Relaxed structures: Fm-3m MgO(100) on I4/mmm Ba2PbO4(001)

2 cells of MgO(100) on 1 of Ba2PbO4(001), with [010] along [010]; the film is strained by +3.0% and +3.0% in the plane and −1.4% along its normal. The learned potential PET-MAD placed the film on the substrate, for up to three pairs of terminations. DFT then relaxed up to 6 Å on each side of the interface, with the rest of the substrate held and the rest of the film rigid, and the same atoms of each slab alone.

The interface (6 Ba, 18 Mg, 30 O and 3 Pb atoms), relaxed in r2SCAN+rVV10:
57
Lattice="4.3103 0 0 0 4.3103 0 0 0 50.4" pbc="T T F"
O 4.304 0.004 6.917
Ba 2.155 2.153 7.134
Pb 4.308 0.002 9.044
O 4.3 2.157 9.033
O 2.152 4.306 9.036
Ba 2.148 2.151 10.967
O 4.309 0.007 11.2
O 2.155 2.155 13.499
Ba 0 0 13.743
O 2.155 0 15.66
O 0 2.155 15.66
Pb 2.155 2.155 15.66
Ba 0 0 17.578
O 2.155 2.155 17.821
O 0.009 4.296 20.133
Ba 2.161 2.141 20.363
O 0.009 2.137 22.284
Pb 0.01 4.287 22.298
O 2.164 4.289 22.286
Ba 2.175 2.077 24.164
O 4.31 0.037 24.431
Mg 0.001 0.036 26.602
O 2.155 0.049 26.843
O 4.31 2.196 26.844
Mg 2.154 2.207 27.111
O 0.001 0.041 28.967
Mg 2.156 0.045 28.981
Mg 0 2.196 28.98
O 2.155 2.199 29.032
Mg 0.001 0.041 31.045
O 2.156 0.042 31.057
O 0.001 2.196 31.057
Mg 2.156 2.197 31.077
O 0.001 0.04 33.127
Mg 2.157 0.04 33.127
Mg 0.001 2.195 33.127
O 2.157 2.195 33.127
Mg 0.001 0.04 35.19
O 2.157 0.04 35.19
O 0.001 2.195 35.19
Mg 2.157 2.195 35.19
O 0.001 0.04 37.254
Mg 2.157 0.04 37.254
Mg 0.001 2.195 37.254
O 2.157 2.195 37.254
O 2.155 0.038 39.306
Mg 4.309 0.039 39.321
O 0 2.194 39.306
Mg 2.154 2.194 39.321
Mg 2.157 0.039 41.386
O 4.309 0.038 41.368
Mg 0.002 2.194 41.386
O 2.154 2.193 41.368
Mg 0.002 0.037 43.441
Mg 2.157 2.192 43.441
O 2.156 0.037 43.464
O 0.001 2.192 43.464

The strained slab of Fm-3m MgO(100) alone (18 Mg and 18 O atoms), relaxed in r2SCAN+rVV10:
36
Lattice="4.3103 0 0 0 4.3103 0 0 0 30.24" pbc="T T F"
O 2.165 0.014 6.833
O 0.01 2.169 6.833
Mg 0.01 0.013 6.877
Mg 2.165 2.169 6.877
O 0.01 0.014 8.927
Mg 2.165 0.014 8.919
Mg 0.01 2.169 8.919
O 2.165 2.169 8.927
Mg 0.01 0.014 10.991
O 2.165 0.014 10.99
O 0.01 2.169 10.99
Mg 2.165 2.169 10.991
O 0.01 0.014 13.056
Mg 2.165 0.014 13.056
Mg 0.01 2.169 13.056
O 2.165 2.169 13.056
Mg 0.01 0.014 15.12
O 2.165 0.014 15.12
O 0.01 2.169 15.12
Mg 2.165 2.169 15.12
O 0.01 0.014 17.184
Mg 2.165 0.014 17.184
Mg 0.01 2.169 17.184
O 2.165 2.169 17.184
O 2.163 0.012 19.236
O 0.008 2.167 19.236
Mg 0.007 0.013 19.25
Mg 2.162 2.168 19.25
O 0.008 0.011 21.298
Mg 2.165 0.013 21.316
Mg 0.01 2.168 21.316
O 2.163 2.167 21.298
Mg 0.01 0.011 23.371
O 2.164 0.011 23.394
O 0.009 2.166 23.394
Mg 2.165 2.166 23.371
